Relaxed crystal structures

Hf2O3Se (C2/m), relaxed in r2SCAN+rVV10:
{"group": "C2/m", "cell": {"a": 11.563, "b": 3.638, "c": 9.144, "beta": 112.85}, "sites": [["Hf", "4i", 0.0558, 0, 0.3552], ["Hf", "4i", 0.2729, 0, 0.7906], ["O", "4i", 0.1091, 0, 0.6001], ["O", "4i", 0.1455, 0, 0.1941], ["O", "4i", 0.3542, 0, 0.6118], ["Se", "4i", 0.3849, 0, 0.1207]]}

Hf2O3Se (P21/c), relaxed in r2SCAN+rVV10:
{"group": "P2_1/c", "cell": {"a": 11.808, "b": 5.104, "c": 5.216, "beta": 93.42}, "sites": [["Hf", "4e", 0.1162, 0.0269, 0.1925], ["Hf", "4e", 0.3214, 0.9911, 0.7274], ["O", "4e", 0.0166, 0.2815, 0.3854], ["O", "4e", 0.208, 0.7379, 0.435], ["O", "4e", 0.2239, 0.2367, 0.4779], ["Se", "4e", 0.4249, -0.0006, 0.2402]]}

Hf2O3Se (P-1), relaxed in r2SCAN+rVV10:
{"group": "P-1", "cell": {"a": 7.334, "b": 7.442, "c": 14.798, "alpha": 89.73, "beta": 91.44, "gamma": 115.83}, "sites": [["Hf", "2i", 0.0842, 0.9631, 0.1007], ["Hf", "2i", 0.5327, 0.901, 0.1038], ["Hf", "2i", 0.5614, 0.3723, 0.0897], ["Hf", "2i", 0.1176, 0.441, 0.0866], ["Hf", "2i", 0.7559, 0.3072, 0.2891], ["Hf", "2i", 0.2071, 0.2429, 0.2977], ["Hf", "2i", 0.2216, 0.7367, 0.282], ["Hf", "2i", 0.7493, 0.7666, 0.2763], ["O", "2i", 0.851, 0.459, 0.0509], ["O", "2i", 0.0168, 0.1724, 0.0243], ["O", "2i", 0.4321, 0.5775, 0.0602], ["O", "2i", 0.3929, 0.0857, 0.0345], ["O", "2i", 0.7917, 0.8673, 0.1372], ["O", "2i", 0.6484, 0.1709, 0.1657], ["O", "2i", 0.2136, 0.7572, 0.1286], ["O", "2i", 0.261, 0.2539, 0.1597], ["O", "2i", 0.5011, 0.8047, 0.2351], ["O", "2i", 0.6632, 0.4966, 0.2167], ["O", "2i", 0.0704, 0.9132, 0.2447], ["O", "2i", 0.0537, 0.4273, 0.2302], ["Se", "2i", 0.4231, 0.0903, 0.3806], ["Se", "2i", 0.4015, 0.5607, 0.3931], ["Se", "2i", 0.8847, 0.0863, 0.3903], ["Se", "2i", 0.9176, 0.6079, 0.4011]]}

Hf2O3Se (P21/m), relaxed in r2SCAN+rVV10:
{"group": "P2_1/m", "cell": {"a": 6.364, "b": 3.61, "c": 44.958, "beta": 89.32}, "sites": [["Hf", "2e", 0.5881, 0.25, 0.0315], ["Hf", "2e", 0.0835, 0.75, 0.0329], ["Hf", "2e", 0.2598, 0.25, 0.0959], ["Hf", "2e", 0.7547, 0.75, 0.0973], ["Hf", "2e", 0.9309, 0.25, 0.1602], ["Hf", "2e", 0.4249, 0.75, 0.1616], ["Hf", "2e", 0.5982, 0.25, 0.2244], ["Hf", "2e", 0.0907, 0.75, 0.2258], ["Hf", "2e", 0.2607, 0.25, 0.2882], ["Hf", "2e", 0.7569, 0.75, 0.2897], ["Hf", "2e", 0.2534, 0.25, 0.4301], ["Hf", "2e", 0.7532, 0.75, 0.4301], ["O", "2e", 0.7887, 0.75, 0.0517], ["O", "2e", 0.2172, 0.25, 0.0449], ["O", "2e", 0.4545, 0.75, 0.0195], ["O", "2e", 0.8829, 0.25, 0.0127], ["O", "2e", 0.4597, 0.75, 0.116], ["O", "2e", 0.8888, 0.25, 0.1093], ["O", "2e", 0.1259, 0.75, 0.0839], ["O", "2e", 0.5548, 0.25, 0.0771], ["O", "2e", 0.1284, 0.75, 0.1799], ["O", "2e", 0.5608, 0.25, 0.1738], ["O", "2e", 0.796, 0.75, 0.1482], ["O", "2e", 0.2266, 0.25, 0.1415], ["O", "2e", 0.7884, 0.75, 0.2435], ["O", "2e", 0.237, 0.25, 0.2381], ["O", "2e", 0.4624, 0.75, 0.2121], ["O", "2e", 0.8989, 0.25, 0.2061], ["O", "2e", 0.1146, 0.75, 0.2744], ["O", "2e", 0.5771, 0.25, 0.2716], ["Se", "2e", 0.4274, 0.75, 0.3257], ["Se", "2e", 0.9216, 0.25, 0.3247], ["Se", "2e", 0.5883, 0.25, 0.3945], ["Se", "2e", 0.088, 0.75, 0.3944], ["Se", "2e", 0.9187, 0.25, 0.4658], ["Se", "2e", 0.4182, 0.75, 0.4658]]}

Hf2O3Se (Pnma), relaxed in r2SCAN+rVV10:
{"group": "Pnma", "cell": {"a": 7.484, "b": 3.754, "c": 12.072}, "sites": [["Hf", "4c", 0.2082, 0.25, 0.0122], ["Hf", "4c", 0.8928, 0.25, 0.2175], ["O", "4c", 0.8912, 0.25, 0.028], ["O", "4c", 0.1528, 0.25, 0.8409], ["O", "4c", 0.1585, 0.25, 0.1845], ["Se", "4c", 0.4684, 0.75, 0.1074]]}

Hf2O3Se (P21/m), relaxed in r2SCAN+rVV10:
{"group": "P2_1/m", "cell": {"a": 6.278, "b": 3.599, "c": 15.114, "beta": 90.26}, "sites": [["Hf", "2e", 0.0803, 0.25, 0.4028], ["Hf", "2e", 0.4142, 0.25, 0.5944], ["Hf", "2e", 0.7489, 0.25, 0.7855], ["Hf", "2e", 0.7499, 0.25, 0.2118], ["O", "2e", 0.0983, 0.25, 0.2571], ["O", "2e", 0.1065, 0.25, 0.5414], ["O", "2e", 0.4284, 0.25, 0.7361], ["O", "2e", 0.4419, 0.25, 0.4452], ["O", "2e", 0.7693, 0.25, 0.637], ["O", "2e", 0.7712, 0.25, 0.3509], ["Se", "2e", 0.0858, 0.25, 0.895], ["Se", "2e", 0.4192, 0.25, 0.1033]]}

Hf2O3Se (R-3m), relaxed in r2SCAN+rVV10:
{"group": "R-3m", "cell": {"a": 3.601, "c": 23.783}, "sites": [["Hf", "6c", 0, 0, 0.081], ["O", "3a", 0, 0, 0], ["O", "6c", 0, 0, 0.2592], ["Se", "3b", 0, 0, 0.5]]}

Hf2O3Se (P-1), relaxed in r2SCAN+rVV10:
{"group": "P-1", "cell": {"a": 39.17, "b": 5.197, "c": 5.159, "alpha": 89.89, "beta": 87.21, "gamma": 90.05}, "sites": [["Hf", "2i", 0.0288, 0.9602, 0.2467], ["Hf", "2i", 0.0288, 0.54, 0.7467], ["Hf", "2i", 0.0999, 0.0405, 0.5536], ["Hf", "2i", 0.0999, 0.4614, 0.0538], ["Hf", "2i", 0.1577, 0.9632, 0.046], ["Hf", "2i", 0.1576, 0.5391, 0.5469], ["Hf", "2i", 0.2286, 0.0356, 0.3497], ["Hf", "2i", 0.2292, 0.4693, 0.8502], ["Hf", "2i", 0.2917, 0.996, 0.8379], ["Hf", "2i", 0.287, 0.5227, 0.3411], ["Hf", "2i", 0.3934, 0.0007, 0.3173], ["Hf", "2i", 0.4632, 0.5028, 0.2568], ["O", "2i", 0.0068, 0.2406, 0.0055], ["O", "2i", 0.0068, 0.2596, 0.5054], ["O", "2i", 0.0541, 0.6464, 0.0909], ["O", "2i", 0.0541, 0.8546, 0.591], ["O", "2i", 0.0746, 0.3548, 0.7093], ["O", "2i", 0.0746, 0.1465, 0.2094], ["O", "2i", 0.1221, 0.7609, 0.7951], ["O", "2i", 0.122, 0.741, 0.2951], ["O", "2i", 0.1355, 0.2429, 0.806], ["O", "2i", 0.1355, 0.2597, 0.3059], ["O", "2i", 0.1837, 0.6531, 0.8878], ["O", "2i", 0.1831, 0.8515, 0.3879], ["O", "2i", 0.2031, 0.3549, 0.5097], ["O", "2i", 0.203, 0.1516, 0.0092], ["O", "2i", 0.2541, 0.7457, 0.5809], ["O", "2i", 0.2554, 0.7628, 0.0848], ["O", "2i", 0.2617, 0.234, 0.6049], ["O", "2i", 0.2617, 0.2681, 0.1087], ["Se", "2i", 0.3227, -0.0064, 0.3241], ["Se", "2i", 0.3228, 0.5101, 0.8176], ["Se", "2i", 0.3776, 0.0091, 0.8051], ["Se", "2i", 0.396, 0.5014, 0.2753], ["Se", "2i", 0.4597, 0.0014, 0.2819], ["Se", "2i", 0.4692, 0.4994, 0.7603]]}

Hf2O3Se (P21/m), relaxed in r2SCAN+rVV10:
{"group": "P2_1/m", "cell": {"a": 6.701, "b": 3.58, "c": 8.893, "beta": 85.35}, "sites": [["Hf", "2e", 0.8609, 0.25, 0.394], ["Hf", "2e", 0.6855, 0.25, 0.0633], ["O", "2e", 0.6241, 0.25, 0.2823], ["O", "2e", 0.6229, 0.75, 0.973], ["O", "2e", 0.8464, 0.75, 0.5081], ["Se", "2e", 1.0035, 0.75, 0.1711]]}
